Relaxed crystal structures

GeCl4 (P-43m), relaxed in rev-vdW-DF2:
{"group": "P-43m", "cell": {"a": 5.297}, "sites": [["Ge", "1a", 0, 0, 0], ["Cl", "4e", 0.233, 0.233, 0.233]]}

RbGeCl3 (P21/m), relaxed in rev-vdW-DF2:
{"group": "P2_1/m", "cell": {"a": 5.784, "b": 6.977, "c": 8.33, "beta": 115.31}, "sites": [["Rb", "2e", 0.3788, 0.25, 0.7045], ["Ge", "2e", 0.0506, 0.25, 0.1172], ["Cl", "2e", 0.4676, 0.25, 0.1301], ["Cl", "4f", 0.1372, 0.0011, 0.3242]]}

Ge2BrCl7 (R3m), relaxed in rev-vdW-DF2:
{"group": "R3m", "cell": {"a": 7.635, "c": 18.151}, "sites": [["Ge", "3a", 0, 0, 0], ["Br", "3a", 0, 0, 0.1262], ["Cl", "9b", 0.1521, -0.1521, -0.0407], ["Ge", "3a", 0, 0, 0.4982], ["Cl", "3a", 0, 0, 0.6161], ["Cl", "9b", 0.1524, -0.1524, 0.4589]]}

Ge2BrCl7 (Pm), relaxed in rev-vdW-DF2:
{"group": "Pm", "cell": {"a": 7.477, "b": 7.613, "c": 5.331, "beta": 91.36}, "sites": [["Ge", "1a", 0, 0, 0], ["Br", "1a", 0.2534, 0, 0.2502], ["Cl", "1a", 0.7667, 0, 0.2258], ["Cl", "2c", 0.9945, 0.2294, 0.7673], ["Ge", "1b", 0.5009, 0.5, 0.9923], ["Cl", "1b", 0.7355, 0.5, 0.2297], ["Cl", "1b", 0.2685, 0.5, 0.218], ["Cl", "2c", 0.4996, 0.7287, 0.7595]]}

Ge2ICl7 (R3m), relaxed in rev-vdW-DF2:
{"group": "R3m", "cell": {"a": 9.947, "c": 12.78}, "sites": [["Ge", "3a", 0, 0, 0], ["I", "3a", 0, 0, 0.1953], ["Cl", "9b", -0.1163, 0.1163, -0.0606], ["Ge", "3a", 0, 0, 0.5166], ["Cl", "3a", 0, 0, 0.6833], ["Cl", "9b", -0.1166, 0.1166, 0.4593]]}

Ge2ICl7 (Pm), relaxed in rev-vdW-DF2:
{"group": "Pm", "cell": {"a": 6.636, "b": 7.877, "c": 6.393, "beta": 108.16}, "sites": [["Ge", "1a", 0.121, 0, 0.333], ["I", "1a", 0.5156, 0, 0.4531], ["Cl", "1a", 0.9958, 0, -0.0207], ["Cl", "2c", 0.0002, 0.2216, 0.4518], ["Ge", "1b", 0.3969, 0.5, 0.0537], ["Cl", "1b", 0.0575, 0.5, 0.9487], ["Cl", "1b", 0.5107, 0.5, 0.4059], ["Cl", "2c", 0.5105, 0.2803, 0.9292]]}

Ge2ICl7 (Cm), relaxed in rev-vdW-DF2:
{"group": "Cm", "cell": {"a": 9.728, "b": 8.157, "c": 7.993, "beta": 90.83}, "sites": [["Ge", "2a", 0, 0, 0], ["Ge", "2a", 0.2917, 0, 0.5186], ["I", "2a", 0.4365, 0, 0.2638], ["Cl", "2a", 0.4177, 0, 0.7423], ["Cl", "2a", 0.8653, 0, 0.7868], ["Cl", "2a", 0.8802, 0, 0.2224], ["Cl", "4b", 0.1292, 0.2121, 0.9946], ["Cl", "4b", 0.1613, 0.2129, 0.5228]]}

GeCl3 (R-3), relaxed in rev-vdW-DF2:
{"group": "R-3", "cell": {"a": 6.311, "c": 21.151}, "sites": [["Ge", "6c", 0, 0, 0.0579], ["Cl", "18f", 0.3189, -0.0052, 0.0916]]}

Ge2ICl7 (Cm), relaxed in r2SCAN+D4:
{"group": "Cm", "cell": {"a": 9.585, "b": 8.352, "c": 8.106, "beta": 90.65}, "sites": [["Ge", "2a", 0, 0, 0], ["Ge", "2a", 0.2985, 0, 0.5192], ["I", "2a", 0.4423, 0, 0.2679], ["Cl", "2a", 0.4267, 0, 0.736], ["Cl", "2a", 0.8635, 0, 0.7929], ["Cl", "2a", 0.8809, 0, 0.2188], ["Cl", "4b", 0.1294, 0.2057, 0.9933], ["Cl", "4b", 0.1677, 0.2061, 0.5254]]}

Ge2ICl7 (R3), relaxed in rev-vdW-DF2:
{"group": "R3", "cell": {"a": 9.34, "c": 13.083}, "sites": [["Ge", "3a", 0, 0, 0.1803], ["I", "3a", 0, 0, 0.3713], ["Cl", "9b", 0.1836, -0.0532, 0.1221], ["Ge", "3a", 0, 0, -0.1794], ["Cl", "3a", 0, 0, -0.3436], ["Cl", "9b", -0.1834, 0.0547, -0.126]]}
